Relaxed surfaces of AlV3Mn4 (Im-3m)

Miller indices refer to the conventional cell with roughly a = 6.0 Å. A slab's termination, or an adsorbate's site, needn't be the most stable one. Unless it was free, the lattice is the bulk crystal's, which may come from another functional.

A (110) slab (3 Al, 12 Mn and 9 V atoms, net moment 14.3 μB), relaxed in r2SCAN+rVV10 with the first 8 atoms held:
24
Lattice="5.1739 0 0 -1.7246 4.878 0 0 0 25.1212" pbc="T T F"
Al 0 0 11.504
Mn 2.587 0 11.504
Mn -0.862 2.439 11.504
V 1.725 2.439 11.504
Mn 0.862 1.219 13.617
V 3.449 1.219 13.617
V 0 3.658 13.617
Mn 2.587 3.658 13.617
V 0 0 7.216
Mn 2.587 0 7.339
Mn -0.862 2.439 7.339
Al 1.725 2.439 7.254
Mn 0.853 1.207 9.396
V 3.449 1.22 9.396
V 0 3.658 9.396
Mn 2.596 3.671 9.396
V 0 0 15.715
Mn 2.587 0 15.743
Mn -0.862 2.439 15.743
Al 1.725 2.439 15.721
Mn 0.815 1.152 17.799
V 3.391 1.26 17.846
V 0.058 3.618 17.846
Mn 2.634 3.726 17.799

A (100) slab (4 Al, 16 Mn and 12 V atoms, net moment 18.2 μB), relaxed in r2SCAN+rVV10 with the first 16 atoms held:
32
Lattice="5.9743 0 0 0 5.9743 0 0 0 25.015" pbc="T T F"
Al 0 0 10.267
V 2.987 0 10.267
V 0 2.987 10.267
V 2.987 2.987 10.267
Mn 1.494 1.494 11.761
Mn 4.481 1.494 11.761
Mn 1.494 4.481 11.761
Mn 4.481 4.481 11.761
V 0 0 13.254
V 2.987 0 13.254
V 0 2.987 13.254
Al 2.987 2.987 13.254
Mn 1.494 1.494 14.748
Mn 4.481 1.494 14.748
Mn 1.494 4.481 14.748
Mn 4.481 4.481 14.748
Al 2.987 2.987 7.234
V 2.987 0 7.289
V 0 2.987 7.289
V 0 0 7.415
Mn 1.494 1.494 8.752
Mn 4.48 1.494 8.752
Mn 1.494 4.48 8.752
Mn 4.48 4.48 8.752
V 2.987 2.987 16.232
Al 0 0 16.263
V 2.987 0 16.278
V 0 2.987 16.278
Mn 1.516 1.516 17.794
Mn 4.458 1.516 17.794
Mn 1.516 4.458 17.794
Mn 4.458 4.458 17.794

A (211) slab (5 Al, 20 Mn and 15 V atoms, net moment 24.5 μB), relaxed in r2SCAN+rVV10 with the first 16 atoms held:
40
Lattice="5.1739 0 0 0 8.4489 0 0 0 25.5355" pbc="T T F"
Mn 0.862 2.112 10.938
V 3.449 2.112 10.938
Mn 0.862 6.337 10.938
V 3.449 6.337 10.938
Al 1.725 0 12.158
Mn 4.312 0 12.158
V 1.725 4.224 12.158
Mn 4.312 4.224 12.158
V 0 2.112 13.377
Mn 2.587 2.112 13.377
V 0 6.337 13.377
Mn 2.587 6.337 13.377
Mn 0.862 0 14.597
V 3.449 0 14.597
Mn 0.862 4.224 14.597
Al 3.449 4.224 14.597
Mn 0.724 0 7.275
Al 3.304 0 7.302
Mn 0.874 4.224 7.275
V 3.507 4.224 7.307
V 1.707 2.109 8.45
Mn 4.302 2.108 8.534
V 1.707 6.339 8.45
Mn 4.302 6.341 8.534
Mn 2.557 0 9.745
V 5.159 0 9.725
Al 0.017 4.224 9.743
Mn 2.603 4.224 9.677
V 1.74 2.115 15.811
Mn 4.312 2.108 15.836
V 1.74 6.334 15.811
Mn 4.312 6.341 15.836
Mn 2.658 0 16.935
V 5.154 4.224 17.026
Al 0.059 0 17.086
Mn 2.606 4.224 17.098
V 3.561 1.947 18.22
Mn 1.038 2.218 18.202
Mn 1.038 6.231 18.202
V 3.561 6.502 18.22

A (310) slab (6 Al, 24 Mn and 18 V atoms, net moment 29.7 μB), relaxed in r2SCAN+rVV10 with the first 20 atoms held:
48
Lattice="5.9743 0 0 -2.9871 9.4462 0 0 0 25.8954" pbc="T T F"
Mn 1.494 0 11.058
Mn 4.481 0 11.058
V 0 4.723 11.058
V 2.987 4.723 11.058
Mn 1.494 2.834 12.003
Mn 4.481 2.834 12.003
V 0 7.557 12.003
Al 2.987 7.557 12.003
V 0 0.945 12.948
V 2.987 0.945 12.948
Mn -1.494 5.668 12.948
Mn 1.494 5.668 12.948
Al 0 3.778 13.892
V 2.987 3.778 13.892
Mn -1.494 8.502 13.892
Mn 1.494 8.502 13.892
Mn 1.494 1.889 14.837
Mn 4.481 1.889 14.837
V 0 6.612 14.837
V 2.987 6.612 14.837
V 0 3.027 7.339
V 2.987 2.744 7.401
Al 0 5.726 8.194
Mn 1.43 1.014 8.263
Mn 4.544 1.014 8.263
V 2.987 5.691 8.257
V 0 8.502 9.116
Mn 1.502 3.823 9.168
Mn 4.473 3.823 9.168
V 2.987 8.482 9.225
V 0 1.916 10.14
Al 2.987 1.904 10.129
Mn -1.488 6.607 10.106
Mn 1.488 6.607 10.106
Al 2.987 0.011 15.767
Mn -1.478 4.721 15.79
Mn 1.478 4.721 15.79
V 2.987 9.434 15.809
V 0 2.819 16.711
Mn -1.488 7.55 16.706
Mn 1.488 7.55 16.706
V 2.987 2.807 16.786
Mn 1.47 0.9 17.736
Mn 4.504 0.9 17.736
Al 2.987 5.606 17.715
V 0 5.646 17.76
Mn 1.423 3.629 18.671
Mn 4.552 3.629 18.671
